Orthorhombic BaPbPI from first principles

This crystal was built from BaPbAsI (Pmm2; itself a randomly generated crystal) by replacing As by P.

How was it computed?
Structure relaxed by PBE in the program VASP. Also run on that structure: the hybrid B3LYP (PySCF). Relaxed separately: the machine-learned potential PET-OMAD-S.

Computing times, on virtual CPUs of a shared server
Method | k-points | One run
PBE (VASP) | 7×6×4 | not given
revTPSS (VASP) | 7×6×4 | not given
B3LYP (PySCF) | 4×3×2 | 16 min on 1 CPU
PET-OMAD-S | n/a | under 1 s on 1 CPU
One run is the wall time to compute the 4-atom cell from scratch, at fixed geometry with those k-points, plus any analysis of its bands, orbitals and charges, which differs between methods.

A machine-learned potential finds that this structure, once disturbed, distorts and gains at least 267 meV per atom. The B3LYP k-mesh misses a band edge, which was reached by a step of 0.38 eV along the PBE bands. Spin-orbit coupling is left out of the properties listed below, though the crystal holds I and Pb. The formation energy's elemental references include the I2 molecule and orthorhombic P.

Where are the atoms?
{"space_group": "Pmm2 (No. 25)", "abc_angstrom": [4.4, 5.256, 8.488], "angles": [90, 90, 90], "sites": [["P", "1b", 0, 0.5, 0.6835], ["I", "1c", 0.5, 0, 0.1862], ["Ba", "1a", 0, 0, 0.4873], ["Pb", "1d", 0.5, 0.5, 0.8793]]}

Ba has 2 I at 3.37 and 2 P at 3.11 Å.

What does the calculation predict?
Property | PBE | B3LYP | PET-OMAD-S
Band gap (eV) | 0.08 | 1.00 | n/a
Formation energy (eV/atom) | −0.689 | n/a | −0.633
Volume per atom (Å³) | 49.07 | n/a | 46.29
Highest TO phonon at Γ (cm⁻¹) | 248 | n/a | 261

Local-orbital PBE+D3(BJ) in the program SIESTA has no result, as its cell changes shape by over a third as it relaxes.

What is known of its stability?
At 0 K, PBE finds it unstable, with imaginary vibration at the zone centre (down to 27i cm⁻¹).